Relaxed structures: Pnma LaInO3(100) on P63/mmc SrCuAs(10-12)

2 cells of LaInO3(100) on 2 of SrCuAs(10-12), with [010] along [1-210]; the film is strained by +3.1% and −1.8% in the plane and −0.5% along its normal. The learned potential PET-MAD placed the film on the substrate, for up to three pairs of terminations. DFT then relaxed up to 6 Å on each side of the interface, with the rest of the substrate held and the rest of the film rigid, and the same atoms of each slab alone.

The interface (32 As, 32 Cu, 28 In, 28 La, 84 O and 32 Sr atoms), relaxed in r2SCAN+rVV10:
236
Lattice="8.484 0 0 0 11.2447 0 0 0 56" pbc="T T F"
As 0 8.104 7.292
As 4.242 8.104 7.292
Cu 2.117 2.64 7.475
Cu 6.359 2.64 7.475
Sr 2.119 5.862 7.513
Sr 6.361 5.862 7.513
Sr 4.236 11.199 7.697
Sr 8.478 11.199 7.697
As 4.236 3.276 8.015
As 8.478 3.276 8.015
Cu 2.12 8.893 8.101
Cu 6.362 8.893 8.101
Cu -0.001 4.893 9.896
Cu 4.242 4.893 9.896
As 2.121 10.558 9.948
As 6.363 10.558 9.948
Sr 4.24 8.094 10.424
Sr 8.482 8.094 10.424
Sr 2.118 2.48 10.485
Sr 6.36 2.48 10.485
As 2.119 5.656 10.842
As 6.361 5.656 10.842
Cu 4.241 0.075 10.877
Cu 8.483 0.075 10.877
As 0 1.654 12.722
As 4.242 1.654 12.722
Cu 2.121 7.276 12.722
Cu 6.363 7.276 12.722
Sr 0 4.865 13.186
Sr 4.242 4.865 13.186
Sr 2.121 10.488 13.186
Sr 6.363 10.488 13.186
Cu 2.121 2.454 13.649
Cu 6.363 2.454 13.649
As 0 8.076 13.649
As 4.242 8.076 13.649
As 2.121 4.054 15.503
As 6.363 4.054 15.503
Cu 0 9.677 15.503
Cu 4.242 9.677 15.503
Sr 0 1.643 15.967
Sr 4.242 1.643 15.967
Sr 2.121 7.266 15.967
Sr 6.363 7.266 15.967
Cu 0 4.854 16.43
Cu 4.242 4.854 16.43
As 2.121 10.477 16.43
As 6.363 10.477 16.43
Cu 2.121 0.832 18.284
Cu 6.363 0.832 18.284
As 0 6.455 18.284
As 4.242 6.455 18.284
Sr 2.121 4.043 18.748
Sr 6.363 4.043 18.748
Sr 0 9.666 18.748
Sr 4.242 9.666 18.748
As 0 1.632 19.211
As 4.242 1.632 19.211
Cu 2.121 7.255 19.211
Cu 6.363 7.255 19.211
Cu 0 3.233 21.065
Cu 4.242 3.233 21.065
As 2.121 8.855 21.065
As 6.363 8.855 21.065
Sr 2.121 0.822 21.529
Sr 6.363 0.822 21.529
Sr 0 6.444 21.529
Sr 4.242 6.444 21.529
As 2.121 4.033 21.992
As 6.363 4.033 21.992
Cu 0 9.655 21.992
Cu 4.242 9.655 21.992
As 4.249 0.063 23.825
As 8.473 0.062 23.825
Cu 2.12 5.584 23.881
Cu 6.361 5.583 23.861
Sr 2.12 8.778 24.2
Sr 0.011 3.223 24.329
Sr 4.227 3.223 24.331
Sr 6.361 8.795 24.263
Cu 2.119 0.788 24.804
Cu 6.361 0.812 24.818
As 4.244 6.357 24.762
As 8.479 6.357 24.76
Cu 0.004 7.977 26.58
Cu 4.234 7.973 26.585
As 2.115 2.401 26.752
As 6.357 2.418 26.878
Sr 0.02 11.137 27.039
Sr 4.215 11.137 27.038
Sr 6.368 5.706 27.098
As 2.119 8.912 27.144
Sr 2.113 5.736 27.299
As 6.361 8.775 27.349
Cu 0.041 3.13 27.639
Cu 4.188 3.133 27.64
O 0.157 4.891 28.815
O 4.051 4.882 28.826
O 0.178 10.611 29.352
O 4.044 10.612 29.35
O 2.107 7.021 29.829
La 6.348 3.776 29.95
In 4.233 6.661 30.052
In 8.464 6.664 30.051
La 2.111 9.452 30.101
La 6.351 9.807 30.135
O 6.348 6.133 30.22
In 0.099 1.18 30.296
In 4.116 1.181 30.295
O 6.35 0.965 30.426
O 2.108 1.745 30.511
La 2.106 4.074 30.519
O 4.601 3.002 31.248
O 8.103 3.007 31.243
O 4.723 8.383 31.237
O 7.974 8.383 31.24
O 0.5 5.67 31.886
O 3.711 5.67 31.887
O 0.215 0.209 32.175
O 3.994 0.208 32.173
La 6.349 6.919 32.713
O 2.107 8.98 32.671
La 6.347 1.165 32.89
O 2.107 3.445 32.916
In 4.235 3.993 33.111
In 8.462 3.991 33.112
In 0.046 9.553 33.059
In 4.168 9.553 33.057
O 6.348 4.611 33.248
O 6.348 10.044 33.22
La 2.106 1.097 33.351
La 2.104 6.662 33.378
O 4.721 7.859 34.231
O 7.973 7.857 34.228
O 4.79 2.319 34.306
O 7.901 2.318 34.305
O 0.511 5.068 34.857
O 3.71 5.074 34.857
O 0.511 10.691 34.857
O 3.71 10.696 34.857
La 6.346 3.869 35.715
La 6.346 9.491 35.715
O 2.1 1.779 35.772
O 2.1 7.401 35.772
In 4.23 1.162 36.033
In 8.472 1.163 36.033
In 4.23 6.784 36.033
In 8.472 6.786 36.033
O 6.357 0.548 36.294
La 2.112 4.078 36.348
O 6.357 6.17 36.294
La 2.112 9.7 36.348
O 4.747 2.876 37.205
O 7.95 2.882 37.206
O 4.747 8.499 37.205
O 7.95 8.505 37.206
O 0.505 0.064 37.814
O 3.705 0.071 37.813
O 0.505 5.686 37.814
O 3.705 5.693 37.813
La 6.356 1.27 38.673
O 2.115 3.359 38.725
La 6.356 6.892 38.673
O 2.115 8.981 38.725
In 4.229 3.974 38.987
In 8.47 3.975 38.988
In 4.229 9.596 38.987
In 8.47 9.597 38.988
O 6.341 4.592 39.247
O 6.341 10.214 39.247
La 2.105 1.057 39.303
La 2.105 6.679 39.303
O 4.753 2.257 40.164
O 7.949 2.265 40.163
O 4.753 7.879 40.164
O 7.949 7.888 40.163
O 0.511 5.068 40.768
O 3.71 5.074 40.768
O 0.511 10.691 40.768
O 3.71 10.696 40.768
La 6.346 3.869 41.626
La 6.346 9.491 41.626
O 2.1 1.779 41.683
O 2.1 7.401 41.683
In 4.23 1.162 41.944
In 8.472 1.163 41.944
In 4.23 6.784 41.944
In 8.472 6.786 41.944
O 6.357 0.548 42.205
O 6.357 6.17 42.205
La 2.112 4.078 42.259
La 2.112 9.7 42.259
O 4.747 2.876 43.116
O 7.95 2.882 43.117
O 4.747 8.499 43.116
O 7.95 8.505 43.117
O 0.505 0.064 43.724
O 3.705 0.071 43.724
O 0.505 5.686 43.724
O 3.705 5.693 43.724
La 6.35 1.264 44.554
La 6.35 6.886 44.554
O 2.106 3.403 44.757
O 2.106 9.025 44.757
In 4.25 4 44.918
In 8.444 4 44.916
In 4.25 9.622 44.918
In 8.444 9.622 44.916
O 6.346 4.587 45.211
O 6.346 10.209 45.211
La 2.106 1.028 45.251
La 2.106 6.65 45.251
O 4.696 2.211 45.943
O 7.995 2.216 45.95
O 4.696 7.833 45.943
O 7.995 7.839 45.95
O 0.507 5.113 46.73
O 3.698 5.114 46.725
O 0.507 10.735 46.73
O 3.698 10.736 46.725
O 2.104 1.571 47.677
La 6.352 3.866 47.671
O 2.104 7.194 47.677
La 6.352 9.489 47.671
In 4.334 1.232 47.777
In 8.362 1.233 47.781
In 4.334 6.854 47.777
In 8.362 6.855 47.781
O 6.349 0.542 48.046
O 6.349 6.165 48.046
La 2.106 3.824 48.084
La 2.106 9.446 48.084
O 4.363 3.071 48.721
O 8.33 3.071 48.731
O 4.363 8.693 48.721
O 8.33 8.693 48.731

The strained slab of Pnma LaInO3(100) alone (28 In, 28 La and 84 O atoms), relaxed in r2SCAN+rVV10:
140
Lattice="8.484 0 0 0 11.2447 0 0 0 33.6" pbc="T T F"
O 0.128 4.876 7.076
O 4.083 4.877 7.073
O 0.128 10.499 7.077
O 4.082 10.499 7.074
O 2.104 1.784 7.719
La 6.348 4.117 7.725
O 2.104 7.406 7.718
La 6.347 9.74 7.726
In 0.088 1.1 8.011
In 4.122 1.1 8.01
In 0.088 6.722 8.011
In 4.122 6.722 8.009
O 6.346 0.781 8.08
La 2.107 4.08 8.114
O 6.346 6.402 8.081
La 2.107 9.702 8.113
O 4.748 2.836 9.065
O 7.942 2.836 9.066
O 4.748 8.458 9.065
O 7.943 8.459 9.066
O 0.438 0.132 9.846
O 3.76 0.127 9.84
O 3.759 5.749 9.839
O 0.439 5.754 9.846
La 6.348 1.298 10.556
O 2.104 3.369 10.565
La 6.348 6.92 10.556
O 2.104 8.992 10.565
In 0.007 3.958 10.869
In 4.202 3.958 10.867
In 0.007 9.581 10.869
In 4.202 9.581 10.867
O 6.345 4.563 11.001
O 6.345 10.185 11
La 2.103 1.071 11.232
La 2.103 6.694 11.232
O 4.761 2.29 12.081
O 7.925 2.291 12.082
O 4.761 7.913 12.081
O 7.925 7.914 12.082
O 0.509 5.067 12.665
O 3.708 5.073 12.665
O 0.509 10.689 12.665
O 3.708 10.695 12.665
La 6.344 3.868 13.523
La 6.344 9.49 13.523
O 2.098 1.777 13.579
O 2.098 7.4 13.579
In 4.228 1.161 13.84
In 8.47 1.162 13.841
In 4.228 6.783 13.84
In 8.47 6.785 13.841
O 6.356 0.547 14.101
O 6.356 6.169 14.101
La 2.11 4.077 14.155
La 2.11 9.699 14.155
O 4.745 2.875 15.013
O 7.948 2.881 15.014
O 4.745 8.497 15.013
O 7.948 8.504 15.014
O 0.503 0.063 15.621
O 3.703 0.07 15.62
O 0.503 5.685 15.621
O 3.703 5.692 15.62
La 6.354 1.268 16.481
O 2.113 3.358 16.533
La 6.354 6.891 16.481
O 2.113 8.98 16.533
In 4.227 3.973 16.794
In 8.468 3.974 16.795
In 4.227 9.595 16.794
In 8.468 9.596 16.795
La 2.103 1.056 17.11
O 6.339 4.591 17.055
La 2.103 6.678 17.11
O 6.339 10.213 17.055
O 4.752 2.256 17.971
O 7.947 2.264 17.971
O 4.752 7.878 17.971
O 7.947 7.886 17.971
O 0.509 5.067 18.575
O 3.708 5.073 18.576
O 0.509 10.689 18.575
O 3.708 10.695 18.576
La 6.344 3.868 19.433
La 6.344 9.49 19.433
O 2.098 1.777 19.49
O 2.098 7.4 19.49
In 4.228 1.161 19.751
In 8.47 1.162 19.752
In 4.228 6.783 19.751
In 8.47 6.785 19.752
O 6.356 0.547 20.012
O 6.356 6.169 20.012
La 2.11 4.077 20.066
La 2.11 9.699 20.066
O 4.745 2.875 20.924
O 7.948 2.881 20.925
O 4.745 8.497 20.924
O 7.948 8.504 20.925
O 0.503 0.063 21.532
O 3.703 0.07 21.531
O 0.503 5.685 21.532
O 3.703 5.692 21.531
La 6.348 1.262 22.361
La 6.348 6.885 22.361
O 2.104 3.401 22.565
O 2.104 9.024 22.565
In 4.248 3.998 22.725
In 8.442 3.999 22.724
In 4.248 9.621 22.725
In 8.442 9.621 22.724
O 6.344 4.586 23.019
O 6.344 10.208 23.019
La 2.104 1.027 23.058
La 2.104 6.649 23.058
O 4.694 2.209 23.751
O 7.993 2.215 23.757
O 4.694 7.832 23.751
O 7.993 7.838 23.757
O 0.505 5.112 24.537
O 3.696 5.113 24.533
O 0.505 10.734 24.537
O 3.696 10.735 24.533
O 2.102 1.57 25.485
La 6.35 3.865 25.479
O 2.102 7.192 25.485
La 6.35 9.487 25.479
In 4.332 1.231 25.584
In 8.36 1.232 25.588
In 4.332 6.853 25.584
In 8.36 6.854 25.588
O 6.347 0.541 25.854
La 2.104 3.823 25.891
O 6.347 6.164 25.854
La 2.104 9.445 25.891
O 4.362 3.07 26.529
O 8.328 3.069 26.538
O 4.362 8.692 26.529
O 8.328 8.692 26.538
